Relaxed point defects in VCu3Se4 (P-43m)

Each is one defect in a periodic cell, named by the atoms that it adds and removes. Nearby atoms may have rearranged, and its site needn't be the most stable one. Unless it was free, the lattice is the bulk crystal's, which may come from another functional.

Se in place of one V atom (Cu18Se25V5, charge -4, atomic moments summing to 0.8 μB), loosely relaxed in r2SCAN:
48
Lattice="-5.5832 -5.5832 5.5832 -5.5832 5.5832 5.5832 -5.5832 0 -11.1663" pbc="T T T"
Cu -6.09 -0.309 -8.26
Se -7.01 1.348 -6.853
V -5.585 -0.01 -5.588
Cu -8.425 -0.033 -5.516
Se -11.032 -4.581 -4.574
Se -4.164 1.32 -4.259
Se -9.859 1.436 -4.283
Se -6.912 -1.371 -4.211
Se -8.899 -3.968 -3.958
Cu -11.113 0.02 -2.826
Cu -5.523 -0.014 -2.799
Se -9.75 -1.386 -1.421
Se -4.206 -1.385 -1.355
Se -12.495 1.283 -1.356
Se -6.923 1.338 -1.396
Se -9.875 4.234 -1.448
Cu -14.081 -0.072 -0.081
Cu -2.586 -0.073 -0.079
Cu -8.363 5.495 -0.054
Cu -11.096 -2.811 -0.021
Cu -5.56 -2.826 0.001
V -11.099 -0.026 -0.032
Cu -8.333 -0.032 -0.025
V -5.567 -0.033 -0.021
Cu -11.138 2.767 -0.032
Cu -5.56 2.755 -0.009
Se -12.494 -1.369 1.274
Se -9.752 1.345 1.346
Se -4.165 1.284 1.285
Se -6.919 -1.378 1.359
Se -6.909 4.193 1.359
Cu -11.135 -0.044 2.756
Cu -5.569 0.018 2.776
Se -7.28 -4.165 3.879
Se -9.778 -1.372 4.21
Se -12.5 1.315 4.216
Se -6.905 1.431 4.194
Se -4.301 -1.397 4.261
Cu -6.08 -2.68 5.274
Cu -8.399 0.092 5.523
Cu -5.605 3.034 5.541
V -11.155 -0.036 5.587
V -5.625 0.037 5.572
Se -7.015 -1.263 6.931
Se -9.86 1.304 6.98
Se -7.297 3.885 7.01
Cu -11.2 -0.039 8.54
Se -9.657 -1.514 9.618

Cu in place of one Se atom (Cu19Se23V6, charge +1), relaxed in r2SCAN:
48
Lattice="-5.5832 -5.5832 5.5832 -5.5832 5.5832 5.5832 -5.5832 0 -11.1663" pbc="T T T"
Cu -5.629 -0.046 -8.31
Se -9.797 -1.372 -6.915
Se -6.933 1.375 -6.943
V -11.146 0.004 -5.556
Cu -8.357 0.003 -5.576
V -5.572 0.035 -5.56
Cu -11.134 2.776 -5.551
Cu -9.81 -4.232 -4.218
Se -12.508 -1.366 -4.21
Se -6.923 -1.331 -4.206
Se -9.78 1.353 -4.198
Se -4.23 1.395 -4.205
Cu -11.159 0.004 -2.773
Cu -5.568 0.022 -2.765
Se -12.532 1.376 -1.352
Se -9.785 4.273 -1.353
Se -9.8 -1.333 -1.335
Se -4.219 -1.34 -1.339
Se -6.941 1.366 -1.338
Cu -8.366 -5.537 0.032
Cu -11.179 -2.757 0.015
Cu -5.578 -2.777 0.011
Cu -13.898 -0.041 -0.049
V -11.157 0.034 0.02
Cu -8.365 0.016 0.033
V -5.584 0.013 0.023
Cu -2.824 0.026 0.027
Cu -11.166 2.824 -0.008
Cu -5.582 2.805 0.013
Se -1.351 -1.345 1.344
Se -6.935 -1.351 1.38
Se -12.533 -1.314 1.386
Se -9.803 1.391 1.364
Se -4.231 1.377 1.39
Se -6.941 4.247 1.365
Cu -11.147 0.032 2.81
Cu -5.583 -0.004 2.814
Se -6.946 -4.242 4.235
Se -9.805 -1.344 4.234
Se -12.523 1.382 4.232
Se -6.918 1.362 4.258
V -5.638 5.543 5.54
Cu -5.623 -2.754 5.551
V -11.162 0.017 5.589
Cu -8.371 0.001 5.589
Se -9.792 1.373 6.943
Cu -11.161 0.022 8.351
Se -9.829 -1.336 9.818

Cu in place of one Se atom (Cu19Se23V6, charge -1, atomic moments summing to 1.7 μB), loosely relaxed in r2SCAN:
48
Lattice="-5.5832 -5.5832 5.5832 -5.5832 5.5832 5.5832 -5.5832 0 -11.1663" pbc="T T T"
Cu -5.607 0 -8.354
Se -9.79 -1.38 -6.905
Se -6.927 1.385 -6.942
V -11.157 -5.563 -5.561
Cu -11.159 -2.797 -5.571
V -11.153 -0.008 -5.561
Cu -8.364 0.024 -5.582
V -5.578 0.037 -5.575
Cu -11.173 2.798 -5.573
Se -12.494 -1.381 -4.201
Se -6.93 -1.339 -4.226
Se -9.805 1.376 -4.219
Se -4.234 1.391 -4.198
Cu -9.73 -4.166 -4.143
Cu -11.163 0.02 -2.779
Cu -5.578 0.008 -2.774
Se -9.789 4.294 -1.369
Se -9.81 -1.336 -1.342
Se -4.22 -1.336 -1.334
Se -12.528 1.383 -1.343
Se -6.945 1.362 -1.344
Cu -8.371 -5.545 0.039
Cu -11.189 -2.752 0.025
Cu -5.576 -2.789 0.007
Cu -13.946 0.009 -0.025
V -11.166 0.037 0.014
Cu -8.368 0.007 0.027
V -5.585 0.004 0.019
Cu -2.8 0.03 0.012
Cu -11.142 2.828 -0.025
Cu -5.583 2.796 0.019
Se -6.935 -1.36 1.378
Se -1.414 -1.391 1.403
Se -12.544 -1.292 1.377
Se -9.792 1.391 1.364
Se -4.234 1.357 1.38
Se -6.939 4.242 1.365
Cu -11.139 0.021 2.805
Cu -5.574 -0.022 2.815
Se -6.988 -4.175 4.185
Se -9.803 -1.359 4.235
Se -6.929 1.341 4.25
Se -12.528 1.371 4.225
Se -4.193 4.188 4.183
V -11.167 0.003 5.587
Cu -8.368 -0.025 5.604
Se -9.807 1.346 6.943
Cu -11.177 0.004 8.378

Cu in place of one V atom (Cu19Se24V5, charge -3, atomic moments summing to 0.8 μB), relaxed in r2SCAN:
48
Lattice="-5.5832 -5.5832 5.5832 -5.5832 5.5832 5.5832 -5.5832 0 -11.1663" pbc="T T T"
Cu -5.591 0.001 -8.449
Se -6.936 1.337 -6.947
Cu -8.38 0.016 -5.568
V -5.591 -0.003 -5.584
Se -9.828 1.408 -4.251
Se -6.95 -1.37 -4.225
Se -4.227 1.351 -4.214
Se -9.723 -4.14 -4.112
Cu -11.155 0.017 -2.805
Cu -5.587 -0.021 -2.782
Se -15.243 -1.47 -1.491
Se -9.818 -1.364 -1.366
Se -12.536 1.337 -1.355
Se -6.949 1.358 -1.358
Se -9.819 4.248 -1.373
Se -4.201 -1.336 -1.334
Cu -11.189 -2.797 0.006
Cu -5.562 -2.799 0.005
Cu -14.052 0.028 -0.014
V -11.176 -0.001 -0.003
Cu -8.379 -0.009 0
V -5.582 -0.002 0.006
Cu -2.707 0.017 -0.005
Cu -11.166 2.788 -0.022
Cu -5.591 2.79 0.029
Cu -8.372 5.567 0.012
Se -12.558 -1.331 1.329
Se -4.217 1.338 1.349
Se -6.94 -1.366 1.367
Se -1.447 -1.417 1.445
Se -9.806 1.356 1.36
Se -6.918 4.251 1.394
Cu -11.17 -0.022 2.786
Cu -5.595 0.015 2.799
Se -7.071 -4.111 4.102
Se -9.804 -1.367 4.234
Se -4.243 -1.363 4.243
Se -12.525 1.35 4.225
Se -6.927 1.401 4.238
Cu -5.576 -2.899 5.564
V -11.16 0 5.598
Cu -8.37 0.02 5.575
V -5.585 0.014 5.581
Cu -5.581 2.938 5.56
Se -6.916 -1.367 6.912
Se -9.814 1.334 6.964
Cu -11.153 0.011 8.476
Cu -11.159 0.007 11.139

V in place of one Se atom (Cu18Se23V7, charge +1, atomic moments summing to 3.3 μB), loosely relaxed in r2SCAN:
48
Lattice="-5.5832 -5.5832 5.5832 -5.5832 5.5832 5.5832 -5.5832 0 -11.1663" pbc="T T T"
Cu -5.63 -0.09 -8.441
Se -9.776 -1.455 -6.955
Se -6.95 1.358 -6.993
Cu -8.353 -0.093 -5.59
V -11.122 -0.041 -5.59
V -5.516 0.007 -5.625
Cu -11.14 2.737 -5.557
Se -6.84 -1.371 -4.286
Se -4.192 1.361 -4.252
Se -12.502 -1.447 -4.215
Se -9.736 1.325 -4.238
V -10.883 -3.038 -3.05
Cu -11.123 -0.033 -2.816
Cu -5.53 -0.013 -2.809
Se -9.747 4.277 -1.454
Se -9.737 -1.395 -1.386
Se -4.213 -1.387 -1.375
Se -6.908 1.34 -1.392
Se -12.487 1.352 -1.407
Se -15.417 -1.324 -1.314
Cu -13.809 -0.123 -0.157
Cu -11.078 2.801 -0.106
Cu -11.171 -2.797 -0.016
Cu -5.555 -2.822 -0.013
V -11.127 0.021 -0.017
Cu -8.316 0.023 0.005
V -5.572 -0.031 -0.016
Cu -2.832 -0.012 -0.006
V -0.133 -0.037 -0.041
Cu -5.56 2.765 -0.013
Se -6.93 -1.389 1.339
Se -9.762 1.373 1.312
Se -6.934 4.207 1.324
Se -12.484 -1.333 1.351
Se -4.232 1.324 1.365
Cu -5.575 -0.059 2.787
Cu -11.088 0.006 2.778
Se -7.003 -4.285 4.16
Se -9.779 -1.383 4.21
Se -12.48 1.348 4.19
Se -6.913 1.33 4.218
Cu -5.591 -2.901 5.467
Cu -13.926 0.015 5.554
V -11.144 -0.028 5.564
Cu -8.377 0.001 5.551
Se -9.785 1.325 6.932
Se -6.986 4.168 6.903
Cu -11.16 -0.021 8.336

V in place of one Se atom (Cu18Se23V7, charge +3, atomic moments summing to 1.9 μB), loosely relaxed in r2SCAN:
48
Lattice="-5.5832 -5.5832 5.5832 -5.5832 5.5832 5.5832 -5.5832 0 -11.1663" pbc="T T T"
Cu -5.537 0.08 -8.6
Se -6.799 1.424 -7.069
V -11.129 0.01 -5.606
Cu -8.354 -0.003 -5.628
V -5.604 -0.023 -5.561
Cu -11.121 2.763 -5.564
Se -6.96 -1.408 -4.283
Se -4.201 1.372 -4.26
Se -9.745 1.342 -4.236
Cu -5.639 -0.079 -2.806
Cu -11.117 -0.049 -2.828
Se -9.743 4.398 -1.52
Se -7.01 -4.175 -1.362
V -9.631 -4.034 -1.395
Se -9.787 -1.414 -1.365
Se -4.235 -1.379 -1.378
Se -6.953 1.349 -1.421
Se -12.463 1.375 -1.449
Cu -13.831 -0.121 -0.267
Cu -11.123 2.815 -0.085
Cu -5.555 2.787 -0.098
Cu -5.609 -2.77 0.024
Cu -8.353 -0.002 -0.012
V -5.591 0.008 -0.038
Cu -2.825 -0.012 -0.013
V -11.159 0.053 -0.012
Cu -11.309 -2.713 0.116
Cu -8.3 5.454 0.09
Se -9.785 1.401 1.302
Se -4.225 1.374 1.304
Se -6.944 -1.328 1.362
Se -12.584 -1.222 1.374
Se -6.847 4.174 1.365
Cu -5.555 0.02 2.763
Cu -11.167 0.097 2.776
Se -6.98 -4.249 4.177
Se -4.199 -1.369 4.187
Se -9.807 -1.289 4.172
Se -6.89 1.382 4.204
Se -4.245 4.217 4.175
Cu -5.752 -2.681 5.384
Cu -8.346 0.04 5.532
V -5.681 5.502 5.49
V -11.145 0.002 5.578
Se -6.942 -1.349 6.901
Se -9.792 1.372 6.894
Se -6.964 4.189 6.915
Cu -11.133 0.044 8.326

V in place of one Se atom (Cu18Se23V7, charge -1, atomic moments summing to 1.7 μB), relaxed in r2SCAN:
48
Lattice="-5.5832 -5.5832 5.5832 -5.5832 5.5832 5.5832 -5.5832 0 -11.1663" pbc="T T T"
Se -6.944 -1.364 -9.78
Cu -5.545 0.025 -8.388
Se -6.891 1.365 -6.952
Se -9.784 -1.368 -6.909
V -11.154 0.01 -5.567
Cu -8.365 0.026 -5.579
V -5.582 0 -5.56
V -11.081 -5.462 -5.49
Se -12.481 -1.378 -4.199
Se -6.949 -1.379 -4.216
Se -9.807 1.388 -4.228
Se -4.233 1.356 -4.187
V -9.618 -3.812 -3.996
Cu -11.157 0.024 -2.779
Cu -5.58 -0.027 -2.766
Se -15.359 -1.351 -1.357
Se -9.795 -1.377 -1.365
Se -9.79 4.279 -1.367
Se -4.223 -1.374 -1.341
Se -12.54 1.355 -1.305
Se -6.931 1.351 -1.346
Cu -8.367 -5.563 0.033
Cu -11.177 -2.777 0.037
Cu -5.574 -2.803 0.023
V -11.148 -0.002 0.008
Cu -8.35 -0.016 0.008
V -5.576 -0.015 0.015
Cu -2.775 -0.033 -0.007
Cu -11.13 2.801 -0.024
Cu -5.565 2.782 0.017
Cu -13.99 0.048 0.063
Se -6.932 -1.366 1.383
Se -12.534 -1.303 1.381
Se -4.209 1.329 1.363
Se -9.777 1.362 1.352
Se -6.934 4.223 1.358
Cu -11.133 0.018 2.805
Cu -5.568 -0.011 2.816
Se -6.993 -4.231 4.181
Se -9.793 -1.35 4.243
Se -6.934 1.346 4.246
Se -12.529 1.373 4.223
Cu -5.663 -2.76 5.487
V -11.168 -0.002 5.591
Cu -8.364 -0.012 5.627
Cu -5.593 2.826 5.561
Se -9.813 1.333 6.965
Cu -11.179 -0.03 8.397

V in place of one Se atom (Cu18Se23V7, charge +2, atomic moments summing to 2.8 μB), loosely relaxed in r2SCAN:
48
Lattice="-5.5832 -5.5832 5.5832 -5.5832 5.5832 5.5832 -5.5832 0 -11.1663" pbc="T T T"
Cu -5.502 0.14 -8.713
Se -6.842 1.402 -7.072
Cu -8.369 -0.003 -5.655
V -11.139 -0.015 -5.597
V -5.606 -0.012 -5.62
Cu -11.122 2.744 -5.576
Se -6.937 -1.37 -4.312
Se -4.221 1.373 -4.286
Se -9.753 1.332 -4.238
Cu -11.144 -0.023 -2.822
Cu -5.635 -0.038 -2.813
V -9.603 -3.987 -1.507
Se -9.778 4.373 -1.526
Se -6.96 -4.168 -1.375
Se -9.771 -1.355 -1.379
Se -4.253 -1.373 -1.397
Se -12.498 1.376 -1.42
Se -6.948 1.366 -1.4
Cu -13.888 -0.036 -0.148
Cu -11.123 2.813 -0.091
Cu -5.538 2.789 -0.069
Cu -5.591 -2.776 0.024
Cu -8.356 0.014 -0.002
V -5.589 0.005 -0.028
Cu -2.839 -0.02 -0.037
V -11.161 0.052 -0.011
Cu -11.301 -2.709 0.076
Cu -8.317 5.472 0.062
Se -9.783 1.407 1.311
Se -4.214 1.357 1.322
Se -6.94 -1.335 1.362
Se -12.572 -1.231 1.374
Se -6.862 4.189 1.359
Cu -5.545 -0.013 2.77
Cu -11.149 0.081 2.774
Se -6.95 -4.246 4.209
Se -4.218 -1.416 4.215
Se -9.798 -1.301 4.18
Se -6.891 1.352 4.206
Cu -5.678 -2.762 5.515
V -5.715 5.459 5.497
V -11.149 0.005 5.574
Cu -8.349 0.023 5.552
Se -6.94 -1.364 6.923
Se -9.788 1.369 6.909
Se -6.986 4.166 6.891
Cu -11.129 0.029 8.331
Se -9.807 -1.344 9.801

V in place of one Se atom (Cu18Se23V7, charge -2, atomic moments summing to 2.6 μB), relaxed in r2SCAN:
48
Lattice="-5.5832 -5.5832 5.5832 -5.5832 5.5832 5.5832 -5.5832 0 -11.1663" pbc="T T T"
Cu -5.565 0.047 -8.408
Se -6.899 1.377 -6.951
Se -9.804 -1.377 -6.878
Cu -8.376 0.038 -5.579
V -11.071 -5.455 -5.476
Cu -11.135 -2.824 -5.513
V -5.612 -0.006 -5.534
Se -12.493 -1.359 -4.203
Se -7 -1.421 -4.207
Se -9.828 1.401 -4.242
Se -4.257 1.354 -4.164
V -9.404 -3.845 -3.839
Cu -5.603 -0.076 -2.751
Cu -11.157 0.03 -2.786
Se -9.775 -1.423 -1.413
Se -6.926 1.339 -1.358
Se -9.804 4.314 -1.39
Se -4.207 -1.372 -1.342
Se -12.547 1.361 -1.3
Cu -8.386 -5.551 0.038
Cu -11.182 -2.77 0.036
Cu -5.575 -2.806 -0.001
Cu -14.005 0.018 0.026
V -11.106 -0.006 -0.015
Cu -8.325 -0.038 -0.02
V -5.57 -0.018 0.012
Cu -2.76 -0.009 -0.024
Cu -11.13 2.808 -0.035
Cu -5.58 2.781 0.015
Se -9.74 1.372 1.333
Se -6.925 -1.375 1.372
Se -1.38 -1.361 1.379
Se -12.545 -1.271 1.38
Se -4.213 1.332 1.364
Se -6.948 4.234 1.355
Cu -11.12 0.038 2.795
Cu -5.559 -0.026 2.819
Se -6.968 -4.18 4.211
Se -9.812 -1.355 4.233
Se -6.953 1.35 4.213
Se -12.548 1.373 4.205
V -11.182 -0.002 5.579
Cu -8.379 -0.007 5.603
V -5.595 0.019 5.588
Cu -5.627 2.829 5.552
Se -9.822 1.334 6.948
Cu -11.205 0.002 8.394
Se -9.811 -1.36 9.785

V in place of one Se atom (Cu18Se23V7, charge +4, atomic moments summing to 0.9 μB), loosely relaxed in r2SCAN:
48
Lattice="-5.5832 -5.5832 5.5832 -5.5832 5.5832 5.5832 -5.5832 0 -11.1663" pbc="T T T"
Cu -5.623 -0.018 -8.455
Se -6.799 1.453 -7.047
V -11.12 0.019 -5.613
Cu -8.339 -0.011 -5.628
V -5.606 -0.026 -5.555
Cu -11.108 2.772 -5.561
Se -6.957 -1.414 -4.282
Se -9.726 1.338 -4.234
Cu -11.084 -0.083 -2.843
Cu -5.639 -0.093 -2.8
Se -12.435 1.361 -1.469
Se -9.705 4.394 -1.48
Se -4.234 -1.382 -1.374
Se -6.962 1.339 -1.428
Se -7.059 -4.166 -1.345
V -9.694 -4.09 -1.261
Se -9.772 -1.445 -1.329
Cu -13.779 -0.195 -0.356
Cu -11.124 2.816 -0.09
Cu -5.569 2.795 -0.124
Cu -5.628 -2.768 0.016
Cu -8.347 -0.008 0.002
V -5.587 0.015 -0.034
Cu -2.82 -0.005 -0.018
V -11.149 0.054 -0.014
Cu -11.297 -2.707 0.139
Cu -8.301 5.48 0.134
Se -9.771 -4.19 1.324
Se -9.792 1.403 1.307
Se -4.219 1.4 1.282
Se -6.925 -1.312 1.383
Se -12.598 -1.226 1.372
Se -6.846 4.169 1.365
Cu -11.196 0.11 2.77
Cu -5.543 0.064 2.76
Se -6.995 -4.257 4.139
Se -4.255 4.199 4.137
Se -9.816 -1.273 4.159
Se -4.19 -1.346 4.164
Se -6.887 1.397 4.214
Cu -5.8 -2.64 5.292
Cu -8.342 0.042 5.526
V -5.662 5.524 5.454
V -11.144 0.007 5.568
Se -6.935 -1.357 6.887
Se -9.793 1.383 6.876
Se -6.944 4.215 6.908
Cu -11.129 0.05 8.304

V in place of one Cu atom (Cu17Se24V7, charge +1, atomic moments summing to 2.7 μB), loosely relaxed in r2SCAN:
48
Lattice="-5.5832 -5.5832 5.5832 -5.5832 5.5832 5.5832 -5.5832 0 -11.1663" pbc="T T T"
Cu -5.597 -0.063 -8.371
Se -6.935 1.344 -6.964
Cu -8.369 0 -5.583
V -5.587 -0.01 -5.589
Cu -11.188 2.78 -5.52
Se -9.853 -4.227 -4.228
Se -6.945 -1.353 -4.217
Se -9.809 1.339 -4.206
Se -4.226 1.35 -4.246
Cu -11.146 -0.075 -2.807
Cu -5.587 0.011 -2.799
Se -9.725 -1.37 -1.382
Se -4.234 -1.345 -1.37
Se -12.476 1.348 -1.367
Se -6.928 1.377 -1.367
Se -9.816 4.196 -1.355
Cu -11.126 -2.807 -0.064
Cu -5.573 -2.779 0.001
V -13.963 -0.026 -0.007
V -11.029 -0.006 -0.004
Cu -8.319 0.008 -0.005
V -5.581 0.014 0.001
Cu -2.843 0.012 0
V -0.133 -0.004 -0.002
Cu -5.583 2.811 0.006
Cu -11.149 2.787 0.054
Se -12.457 -1.373 1.364
Se -6.926 -1.35 1.365
Se -1.435 -1.371 1.372
Se -9.733 1.366 1.372
Se -4.234 1.379 1.366
Se -6.947 4.25 1.355
Cu -11.124 0.045 2.803
Cu -5.597 0.027 2.79
Se -7.008 -4.214 4.204
Se -9.806 -1.349 4.225
Se -4.227 -1.336 4.205
Se -12.515 1.372 4.217
Se -6.942 1.37 4.242
Se -4.289 4.207 4.211
Cu -5.597 -2.786 5.518
Cu -13.959 0.005 5.552
V -11.163 0.012 5.583
Cu -8.383 0.005 5.58
V -5.586 0 5.581
Se -6.944 -1.382 6.918
Se -9.802 1.371 6.942
Cu -11.19 0.05 8.362

Se in place of one Cu atom (Cu35Se49V12, charge +3), relaxed in r2SCAN:
96
Lattice="5.5832 11.1663 5.5832 5.5832 5.5832 -11.1663 -5.5832 11.1663 -5.5832" pbc="T T T"
Se 1.033 18.156 -15.353
Cu -0.147 16.685 -13.939
Se 1.337 15.396 -12.574
Cu 5.437 8.409 -11.236
V 0.001 11.188 -11.171
Cu 2.798 11.164 -11.204
Cu 0.004 13.966 -11.192
Cu 5.585 13.963 -11.16
V 0.009 16.757 -11.177
Cu 2.8 16.753 -11.228
Cu 2.805 22.329 -11.145
Cu 5.425 25.095 -11.108
Se 1.399 12.56 -9.851
Se 4.21 9.845 -9.788
Se -1.342 15.393 -9.823
Se 4.209 15.405 -9.835
Se 1.382 18.09 -9.83
Se 6.921 18.115 -9.797
Se 4.242 20.973 -9.811
Se 6.898 23.732 -9.803
Cu 0.16 11.127 -8.414
Cu 5.633 11.161 -8.382
Cu 0.007 16.757 -8.387
Cu 5.522 16.783 -8.378
Cu 5.57 22.351 -8.373
Se 1.537 9.809 -6.966
Se 4.299 12.539 -6.96
Se -1.03 12.582 -6.988
Se 1.383 15.423 -6.959
Se 6.861 15.408 -6.954
Se 6.916 20.985 -6.95
Se 4.216 6.971 -6.919
Se 6.989 9.809 -6.948
Se 4.172 18.132 -6.941
Se 9.632 18.122 -6.949
Se 1.375 20.997 -6.92
Se 4.209 23.694 -6.929
V 0.003 5.577 -5.569
Cu 2.797 5.558 -5.605
Cu 0.179 8.34 -5.649
Cu 5.631 8.377 -5.595
Se -2.786 11.189 -5.574
V 0.246 11.167 -5.588
Cu 2.933 11.176 -5.594
V 5.642 11.174 -5.587
V 10.918 16.747 -5.581
V -0.002 16.757 -5.591
Cu 2.772 16.77 -5.56
V 5.515 16.767 -5.579
Cu 8.225 16.766 -5.572
Cu 0.007 19.542 -5.6
Cu 5.54 19.566 -5.6
Cu 0.141 13.993 -5.514
Cu 5.578 13.972 -5.545
Cu 2.79 22.357 -5.538
Se 1.399 6.898 -4.199
Se -1.018 9.746 -4.185
Se 4.3 9.805 -4.217
Se 1.534 12.541 -4.22
Se 6.968 12.543 -4.215
Se -1.34 15.367 -4.232
Se 4.19 15.395 -4.208
Se 9.621 15.384 -4.216
Se 1.336 18.113 -4.221
Se 6.86 18.136 -4.21
Se 4.249 21.006 -4.19
Cu -0.01 5.568 -2.789
Cu 0.151 11.235 -2.774
Cu 5.618 11.193 -2.784
Cu 0.006 16.728 -2.796
Cu 5.554 16.739 -2.777
Se 1.329 4.194 -1.365
Se -1.346 6.947 -1.361
Se 4.226 6.934 -1.364
Se -1.317 12.539 -1.394
Se 4.237 12.531 -1.356
Se 6.919 15.382 -1.356
Se -1.383 18.074 -1.389
Se 1.033 20.918 -1.398
Se 1.392 9.802 -1.328
Se 1.384 15.415 -1.345
Se 4.259 18.143 -1.339
V 0.003 5.593 -0.002
Cu 2.794 5.551 -0.022
V 0.003 11.171 0
Cu 2.795 11.201 0.016
V 5.582 11.17 0.002
Cu 0.02 13.965 -0.011
Cu 5.567 13.96 0.018
V -0.001 16.749 -0.007
Cu 2.793 16.799 0.018
Se 1.378 6.934 1.332
Se 4.202 9.79 1.333
Se 6.903 12.537 1.398
Se 4.204 15.407 1.356
Cu 5.438 11.226 2.775

V in place of one Cu atom (Cu35Se48V13, charge +2), relaxed in r2SCAN:
96
Lattice="5.5832 11.1663 5.5832 5.5832 5.5832 -11.1663 -5.5832 11.1663 -5.5832" pbc="T T T"
Cu 0.023 16.715 -13.944
Se 4.222 12.511 -12.517
Se 1.362 15.363 -12.506
Se 4.211 18.119 -12.507
Cu 2.791 11.141 -11.165
V 0.002 16.74 -11.162
Cu 2.785 16.74 -11.154
V 5.572 16.745 -11.16
Cu 5.586 19.538 -11.155
Cu 2.8 22.337 -11.166
Cu -0.017 13.944 -11.149
Cu 5.608 25.116 -11.136
Se 4.245 9.784 -9.818
Se 1.349 12.499 -9.797
Se -1.372 15.395 -9.815
Se 4.223 15.382 -9.81
Se 1.349 18.091 -9.8
Se 6.932 18.093 -9.805
Se 4.226 20.977 -9.812
Se 6.952 23.673 -9.792
Cu -0.02 11.128 -8.386
Cu 5.598 11.148 -8.384
Cu -0.017 16.735 -8.366
Cu 5.574 16.735 -8.373
Cu 5.576 22.321 -8.371
Se 4.246 6.934 -6.957
Se -1.412 12.536 -6.961
Se 4.235 12.511 -6.956
Se 1.353 9.808 -6.94
Se 6.96 9.808 -6.942
Se 1.334 15.37 -6.931
Se 6.936 15.379 -6.948
Se 4.214 18.085 -6.939
Se 9.819 18.093 -6.927
Se 1.356 20.966 -6.942
Se 6.932 20.966 -6.942
Se 4.225 23.678 -6.937
Cu 2.795 5.584 -5.604
Cu -0.019 8.357 -5.615
Cu 5.601 8.366 -5.594
V -2.784 11.171 -5.583
V 0.041 11.157 -5.585
Cu 2.81 11.158 -5.591
V 5.591 11.159 -5.592
Cu 5.583 13.944 -5.592
V -0.011 16.749 -5.575
Cu 2.783 16.724 -5.581
V 5.576 16.734 -5.587
Cu 8.362 16.732 -5.587
V 11.133 16.743 -5.576
Cu 0.002 19.539 -5.575
Cu 5.582 19.522 -5.597
Cu 2.792 22.316 -5.592
V 5.576 22.318 -5.586
Cu -0.025 13.957 -5.549
Se 1.353 6.949 -4.244
Se -1.413 9.787 -4.212
Se 4.234 9.794 -4.236
Se -4.163 12.532 -4.201
Se 1.354 12.505 -4.233
Se 6.936 12.515 -4.229
Se -1.367 15.398 -4.199
Se 4.226 15.372 -4.23
Se 9.815 15.393 -4.227
Se 1.358 18.096 -4.232
Se 6.936 18.096 -4.232
Se 4.216 20.947 -4.236
Cu 0.001 5.587 -2.803
Cu -0.026 11.189 -2.777
Cu 5.587 11.151 -2.797
Cu 5.584 16.729 -2.802
Cu 0.007 16.756 -2.78
Se 1.368 4.232 -1.38
Se 1.343 9.814 -1.368
Se 4.231 12.508 -1.361
Se 1.356 15.386 -1.354
Se 6.94 15.388 -1.362
Se 4.218 18.09 -1.377
Se 1.419 20.96 -1.369
Se 4.223 6.939 -1.346
Se -1.34 18.124 -1.344
Cu 0.031 2.791 -0.025
V 0.007 5.581 -0.006
Cu 2.792 5.577 0.003
Cu -0.002 8.369 -0.006
Cu 2.792 11.163 0.002
V 5.592 11.163 -0.006
Cu 5.582 13.953 -0.015
V 0.007 16.742 0.004
Cu 2.793 16.736 -0.003
V 5.581 16.74 -0.01
Se 1.356 6.936 1.349
Se 6.954 12.538 1.341
Se 4.241 9.816 1.373
Se 4.231 15.388 1.351
Cu 5.613 11.196 2.783

One Cu vacancy (Cu35Se48V12, charge -1), relaxed in r2SCAN:
95
Lattice="5.5832 11.1663 5.5832 5.5832 5.5832 -11.1663 -5.5832 11.1663 -5.5832" pbc="T T T"
Cu 0.004 16.791 -13.98
Se 1.349 15.415 -12.542
V 0.001 11.18 -11.16
Cu 2.793 11.179 -11.166
V 5.579 11.169 -11.166
Cu 0.012 13.969 -11.175
V -0.002 16.758 -11.174
Cu 2.796 16.752 -11.18
Cu 2.795 22.334 -11.171
V 5.581 22.348 -11.167
Cu 5.574 8.363 -11.135
Se 4.22 9.824 -9.804
Se 1.36 12.539 -9.814
Se -1.352 15.394 -9.812
Se 4.227 15.397 -9.817
Se 1.361 18.109 -9.814
Se 6.937 18.112 -9.81
Se 4.229 20.985 -9.807
Cu 0.002 11.211 -8.351
Cu 5.588 11.17 -8.375
Cu 0.002 16.754 -8.377
Cu 5.579 16.752 -8.374
Cu 5.591 22.346 -8.373
Se 1.369 9.811 -6.951
Se 4.224 6.952 -6.934
Se 6.943 9.812 -6.945
Se -1.379 12.479 -6.884
Se 4.232 12.528 -6.94
Se 1.36 15.404 -6.945
Se 6.936 15.404 -6.935
Se 4.223 18.117 -6.938
Se 9.791 18.125 -6.946
Se 1.358 20.985 -6.932
Se 6.937 20.982 -6.934
Se 4.226 23.699 -6.936
V 0.003 5.599 -5.58
Cu 2.795 5.589 -5.577
Cu 5.589 8.38 -5.583
V -0.003 11.177 -5.586
Cu 2.793 11.174 -5.585
V 5.588 11.173 -5.587
Cu 0.004 13.944 -5.616
Cu 5.583 13.964 -5.581
V 0.001 16.751 -5.587
Cu 2.788 16.758 -5.579
V 5.578 16.758 -5.581
Cu 8.374 16.757 -5.575
Cu -0.003 19.544 -5.58
Cu 5.571 19.552 -5.57
Cu 2.79 22.345 -5.569
Cu 0.007 8.408 -5.548
Se -1.38 9.877 -4.286
Se -4.207 12.481 -4.285
Se 1.361 6.945 -4.22
Se 4.231 9.82 -4.23
Se 1.371 12.541 -4.22
Se 6.943 12.529 -4.229
Se -1.349 15.382 -4.244
Se 4.22 15.398 -4.225
Se 9.801 15.392 -4.216
Se 1.348 18.111 -4.22
Se 6.929 18.111 -4.223
Se 4.234 21.004 -4.207
Cu 0.01 5.583 -2.787
Cu 0.006 11.142 -2.815
Cu 5.587 11.173 -2.789
Cu -0.01 16.744 -2.793
Cu 5.569 16.758 -2.783
Se -1.352 6.948 -1.362
Se 4.224 6.944 -1.357
Se 1.362 9.812 -1.357
Se -1.344 12.518 -1.373
Se 4.228 12.532 -1.353
Se 1.359 15.406 -1.352
Se 6.94 15.404 -1.357
Se -1.358 18.112 -1.361
Se 1.345 4.216 -1.343
Se 4.237 18.135 -1.337
Se 1.379 21.047 -1.303
V 0.001 0.012 -0.001
Cu 2.792 5.576 -0.003
Cu 0.008 8.377 -0.002
V 0.004 11.171 -0.009
Cu 2.792 11.168 0.002
V 5.577 11.172 0.008
Cu -0.002 13.962 -0.003
Cu 5.591 13.964 0.005
Cu 2.794 16.771 0.007
Cu 0.005 19.574 -0.034
Se 1.345 18.132 1.345
Se 1.361 6.942 1.354
Se 4.22 9.81 1.356
Se 6.924 12.519 1.374
Se 4.228 15.404 1.356
Cu 5.573 11.145 2.815
